Relaxed crystal structures

RbPt (P63/mmc), relaxed in PBE:
{"group": "P6_3/mmc", "cell": {"a": 5.705, "c": 4.991}, "sites": [["Pt", "2a", 0, 0, 0], ["Rb", "2c", "1/3", "2/3", 0.25]]}

KPt (P63/mmc), relaxed in PBE:
{"group": "P6_3/mmc", "cell": {"a": 5.473, "c": 4.969}, "sites": [["Pt", "2a", 0, 0, 0], ["K", "2c", "1/3", "2/3", 0.25]]}

BaPd (P63/mmc), relaxed in PBE:
{"group": "P6_3/mmc", "cell": {"a": 5.124, "c": 5.596}, "sites": [["Pd", "2a", 0, 0, 0], ["Ba", "2c", "1/3", "2/3", 0.25]]}

BaIr (P63/mmc), relaxed in PBE:
{"group": "P6_3/mmc", "cell": {"a": 5.379, "c": 4.902}, "sites": [["Ir", "2a", 0, 0, 0], ["Ba", "2c", "1/3", "2/3", 0.25]]}

BaAu (P63/mmc), relaxed in PBE:
{"group": "P6_3/mmc", "cell": {"a": 4.841, "c": 7.464}, "sites": [["Au", "2a", 0, 0, 0], ["Ba", "2c", "1/3", "2/3", 0.25]]}

SrPt (P63/mmc), relaxed in PBE:
{"group": "P6_3/mmc", "cell": {"a": 4.888, "c": 5.447}, "sites": [["Pt", "2a", 0, 0, 0], ["Sr", "2c", "1/3", "2/3", 0.25]]}

BaNi (P63/mmc), relaxed in PBE:
{"group": "P6_3/mmc", "cell": {"a": 5.174, "c": 4.794}, "sites": [["Ni", "2a", 0, 0, 0], ["Ba", "2c", "1/3", "2/3", 0.25]]}

LaRh (P63/mmc), relaxed in PBE:
{"group": "P6_3/mmc", "cell": {"a": 4.43, "c": 5.915}, "sites": [["Rh", "2a", 0, 0, 0], ["La", "2c", "1/3", "2/3", 0.25]]}
